Relaxed structures from a DFT study of the reaction O-H* + O-Hf(NMe2)3* → (O)2Hf(NMe2)2* + HNMe2 (later ligand exchange; following O-H* + Hf(NMe2)4 → O-Hf(NMe2)3* + HNMe2; the grafted Hf is bonded to one O and one OH of the surface) on amorphous Ta2O5 with 4.7 OH per nm²

They can include metastable forms and reference structures, such as a clean host or a free molecule. Learned potentials proposed many of the starting structures, and made any amorphous part.

A slab (C4H22HfN2O66Ta24), relaxed in r2SCAN+rVV10 with the first 49 atoms held:
119
Lattice="11.1278 0 0 -0.443 11.4116 0 0 0 27.5" pbc="T T F"
H 3.724 9.519 6
H 2.882 7.387 6.176
O 2.842 9.295 6.318
O 2.924 6.495 6.567
H 0.595 9.244 6.573
H 1.854 0.684 7.546
O 0.745 9.534 7.479
H 6.773 5.905 7.679
O 9.882 7.999 7.74
O 7.698 6.181 7.752
O 4.599 10.291 7.785
O 2.536 0.328 8.125
O 4.84 5.154 8.054
Ta 2.679 9.712 8.248
Ta 3.183 6.081 8.387
O 7.596 0.341 8.471
O 9.711 10.951 8.577
H 5.228 4.593 8.747
O 1.61 5.16 8.701
O 10.525 2.332 8.774
O 10.202 5.142 8.752
Ta 9.133 6.652 8.841
O 3.209 7.957 8.753
Ta 5.841 0.005 9.033
O 1.934 2.64 8.963
Ta 10.502 9.309 9.037
O 4.866 1.625 9.154
Ta 9.224 1.087 9.33
Ta 0.371 3.85 9.551
O 7.918 2.576 9.663
O 1.227 9.525 9.707
Ta 3.028 1.444 9.814
O 8.508 8.423 9.819
O 3.427 10.754 9.916
O -0.254 7.551 10.129
O 3.652 5.793 10.381
O 8.093 5.995 10.474
O 5.946 4.169 10.618
O 5.814 10.594 10.649
Ta 7.89 4.029 10.814
O 9.86 3.814 10.904
O 9.649 0.663 11.041
O 5.704 8.032 10.97
O 10.435 9.963 11.014
O 1.763 1.004 11.234
O 3.557 2.826 11.165
O 1.224 3.877 11.188
Ta 7.494 7.897 11.373
O 2.809 8.551 11.393
Ta 4.323 4.612 11.552
Ta 0.811 8.413 11.556
Ta 4.377 9.514 11.605
Ta -0.206 11.399 12.212
O 1.217 6.775 12.44
O 7.699 9.412 12.461
O 3.756 11.199 12.505
O -0.048 2.026 12.555
O 8.002 3.507 12.586
Ta 1.949 2.711 12.712
O 10.18 8.098 12.712
O 0.993 9.979 12.725
O 5.362 5.539 12.874
Ta 10.031 3.583 12.979
O 2.924 4.593 12.967
O 9.946 5.425 13.026
O 7.688 6.828 13.005
O 4.847 9.014 13.339
O 3.567 2.272 13.674
O 9.709 11.102 13.692
O 1.615 0.871 13.766
O 0.777 3.915 13.82
Ta 3.458 0.364 14.072
Ta 1.726 5.793 14.057
Ta 9.643 7.03 14.091
O 3.041 7.175 14.239
Ta 8.195 10.167 14.151
O 6.73 11.351 14.221
Ta 6.476 5.956 14.317
O 9.395 3.162 14.759
O 0.139 6.703 14.93
O 8.634 8.494 14.973
O 2.882 10.058 14.999
Ta 3.997 8.534 15.117
O 6.264 4.27 15.214
O 8.312 5.683 15.182
O 5.629 7.21 15.293
O 4.815 0.768 15.456
O 2.206 5.254 15.827
Ta 7.995 3.774 15.851
Ta 6.524 0.339 16.041
O 5.488 9.695 16.05
O 7.335 2.043 16.241
O 8.023 10.784 16.159
H 6.126 9.088 16.442
O 3.441 7.933 16.84
H 8.395 10.301 16.901
H 4.846 5.04 17.265
Hf 2.43 6.367 17.439
H 9.941 6.367 17.471
O 8.425 4.199 17.646
H 10.652 8.688 17.6
O 6.358 0.129 17.949
H -0.073 5.084 17.948
C 10.714 6.095 18.203
N 0.688 7.034 18.193
C 4.717 4.794 18.326
H 1.099 9.087 18.307
H 8.266 3.596 18.377
H 4.76 3.697 18.401
C 0.253 8.4 18.375
H 5.492 10.799 18.385
N 3.462 5.322 18.831
H 5.583 5.208 18.864
H 10.23 6.035 19.188
H -0.227 8.545 19.353
C 3.234 4.99 20.216
H 3.211 3.901 20.373
H 2.281 5.402 20.553
H 4.026 5.393 20.866

A slab (C4H22HfN2O66Ta24), relaxed in r2SCAN+rVV10 with the first 49 atoms held:
119
Lattice="11.1278 0 0 -0.443 11.4116 0 0 0 27.5" pbc="T T F"
H 3.724 9.519 6
H 2.882 7.387 6.176
O 2.842 9.295 6.318
O 2.924 6.495 6.567
H 0.595 9.244 6.573
H 1.854 0.684 7.546
O 0.745 9.534 7.479
H 6.773 5.905 7.679
O 9.882 7.999 7.74
O 7.698 6.181 7.752
O 4.599 10.292 7.785
O 2.536 0.328 8.125
O 4.84 5.154 8.054
Ta 2.679 9.712 8.248
Ta 3.183 6.081 8.387
O 7.596 0.341 8.471
O 9.711 10.951 8.577
H 5.228 4.592 8.747
O 1.61 5.16 8.701
O 10.525 2.332 8.774
O 10.202 5.142 8.752
Ta 9.133 6.652 8.841
O 3.209 7.957 8.753
Ta 5.841 0.005 9.033
O 1.934 2.64 8.963
Ta 10.502 9.309 9.037
O 4.866 1.625 9.154
Ta 9.224 1.087 9.33
Ta 0.372 3.85 9.551
O 7.918 2.576 9.663
O 1.227 9.526 9.707
Ta 3.028 1.444 9.814
O 8.508 8.423 9.819
O 3.427 10.754 9.916
O -0.254 7.551 10.128
O 3.652 5.792 10.381
O 8.093 5.994 10.474
O 5.946 4.169 10.618
O 5.814 10.594 10.649
Ta 7.89 4.029 10.814
O 9.86 3.814 10.904
O 9.649 0.663 11.041
O 5.704 8.032 10.97
O 10.435 9.963 11.014
O 1.763 1.004 11.234
O 3.557 2.826 11.165
O 1.224 3.877 11.188
Ta 7.494 7.897 11.373
O 2.809 8.551 11.393
Ta 4.318 4.607 11.554
Ta 0.813 8.414 11.564
Ta 4.373 9.521 11.609
Ta -0.192 11.408 12.192
O 1.271 6.804 12.493
O 7.71 9.408 12.468
O 3.749 11.218 12.486
O -0.063 2.031 12.55
O 7.992 3.502 12.582
Ta 1.933 2.735 12.72
O 10.216 8.091 12.74
O 1.017 9.995 12.703
O 2.9 4.625 12.949
O 5.373 5.492 12.896
Ta 10.015 3.578 12.981
O 9.941 5.422 12.981
O 7.688 6.824 13.006
O 4.848 9.05 13.353
O 3.547 2.303 13.659
O 9.765 11.073 13.703
O 1.603 0.888 13.758
O 0.756 3.923 13.84
O 7.266 0.032 14.142
Ta 3.444 0.38 14.052
Ta 1.724 5.796 14.101
Ta 9.64 6.99 14.09
Ta 8.254 10.151 14.146
Ta 6.489 5.934 14.331
O 2.946 7.24 14.454
O 9.342 3.132 14.743
O 0.108 6.59 14.965
O 8.675 8.485 14.971
O 2.888 10.114 15.008
O 8.322 5.666 15.172
O 5.638 7.235 15.238
Ta 4.038 8.582 15.16
O 6.276 4.267 15.281
O 4.846 0.874 15.365
O 2.356 5.089 15.772
Ta 6.531 0.31 15.879
Ta 7.99 3.713 15.902
O 5.458 9.865 16.06
O 8.056 10.773 16.122
O 7.338 2.012 16.397
H 2.885 5.544 16.432
H 8.265 10.145 16.819
O 3.755 8.233 17.012
H 7.201 7.913 17.145
O 8.578 4.251 17.62
H 9.036 5.081 17.779
O 5.883 11.378 17.931
Hf 4.937 9.416 18.094
H 7.167 6.517 18.221
C 7.296 7.61 18.193
H 8.326 7.834 18.515
H 1.812 9.355 18.499
H 6.55 0.649 18.566
N 6.318 8.281 19.032
H 1.674 10.975 19.214
C 2.11 9.975 19.345
N 3.555 10.031 19.434
H 1.675 9.544 20.258
C 6.424 7.881 20.418
H 4.107 0.476 20.463
H 6.285 6.797 20.533
C 4.006 10.844 20.545
H 5.102 10.858 20.604
H 7.41 8.131 20.835
H 5.663 8.379 21.022
H 3.643 10.451 21.505

A slab (C4H22HfN2O66Ta24), relaxed in r2SCAN+rVV10 with the first 49 atoms held:
119
Lattice="11.1278 0 0 -0.443 11.4116 0 0 0 27.5" pbc="T T F"
H 3.724 9.519 6
H 2.882 7.387 6.176
O 2.842 9.295 6.318
O 2.924 6.495 6.567
H 0.595 9.244 6.573
H 1.854 0.684 7.546
O 0.745 9.534 7.479
H 6.773 5.905 7.679
O 9.882 7.999 7.74
O 7.698 6.181 7.752
O 4.599 10.292 7.785
O 2.536 0.328 8.125
O 4.84 5.154 8.054
Ta 2.679 9.712 8.248
Ta 3.183 6.081 8.387
O 7.596 0.341 8.471
O 9.711 10.951 8.577
H 5.228 4.592 8.747
O 1.61 5.16 8.701
O 10.525 2.332 8.774
O 10.202 5.142 8.752
Ta 9.133 6.652 8.841
O 3.209 7.957 8.753
Ta 5.841 0.005 9.033
O 1.934 2.64 8.963
Ta 10.502 9.309 9.037
O 4.866 1.625 9.154
Ta 9.224 1.087 9.33
Ta 0.372 3.85 9.551
O 7.918 2.576 9.663
O 1.227 9.526 9.707
Ta 3.028 1.444 9.814
O 8.508 8.423 9.819
O 3.427 10.754 9.916
O -0.254 7.551 10.128
O 3.652 5.792 10.381
O 8.093 5.994 10.474
O 5.946 4.169 10.618
O 5.814 10.594 10.649
Ta 7.89 4.029 10.814
O 9.86 3.814 10.904
O 9.649 0.663 11.041
O 5.704 8.032 10.97
O 10.435 9.963 11.014
O 1.763 1.004 11.234
O 3.557 2.826 11.165
O 1.224 3.877 11.188
Ta 7.494 7.897 11.373
O 2.809 8.551 11.393
Ta 4.317 4.604 11.552
Ta 0.813 8.414 11.576
Ta 4.339 9.545 11.565
Ta -0.226 11.39 12.224
O -0.054 2.025 12.538
O 7.645 9.384 12.513
O 8.005 3.577 12.606
O 1.368 6.854 12.559
O 3.763 11.123 12.597
Ta 1.929 2.731 12.717
O 10.236 8.06 12.721
O 1.006 9.981 12.705
O 5.402 5.465 12.901
Ta 10.053 3.593 12.98
O 2.936 4.621 12.972
O 10.003 5.427 13.005
O 7.715 6.806 13.02
O 4.808 8.834 13.255
O 1.615 0.883 13.728
O 3.584 2.275 13.69
O 9.737 10.951 13.684
O 0.792 3.91 13.824
Ta 9.701 7.008 14.118
O 7.538 0.315 14.198
Ta 3.461 0.43 14.152
Ta 1.872 5.878 14.171
Ta 8.146 10.136 14.212
Ta 6.581 5.809 14.305
O 9.427 3.048 14.749
O 3.143 7.134 14.726
O 2.884 9.873 14.844
O 0.202 6.652 14.966
O 8.743 8.458 15.009
Ta 4.543 8.559 15.115
O 6.382 4.13 15.207
O 8.399 5.591 15.164
O 6.089 9.7 15.319
O 4.988 0.672 15.352
O 5.725 7.011 15.389
H 0.658 1.539 15.842
O 2.275 4.87 15.806
Ta 8.108 3.679 15.902
Ta 6.721 0.304 15.968
H 0.103 11.222 15.996
O 8.249 10.84 16.211
H 2.938 5.213 16.408
N 2.459 0.616 16.517
C 0.986 0.704 16.467
O 7.412 2.015 16.512
H 2.85 2.705 16.491
Hf 2.326 9.971 16.747
H 8.306 10.127 16.855
O 3.985 8.987 16.975
C 3.011 1.832 17.132
H 4.076 1.715 17.316
H 9.936 8.43 17.337
H 0.602 6.734 17.35
H 0.561 0.825 17.471
O 8.704 4.261 17.608
N 0.87 8.83 17.561
H 2.264 7.242 17.662
H 10.337 10.118 17.708
O 5.825 11.023 17.705
H 5.462 10.132 17.807
C 1.22 7.448 17.903
C 10.611 9.082 17.906
H 2.506 2.021 18.087
H 8.662 3.715 18.397
H 1.078 7.277 18.978
H 10.441 8.886 18.974
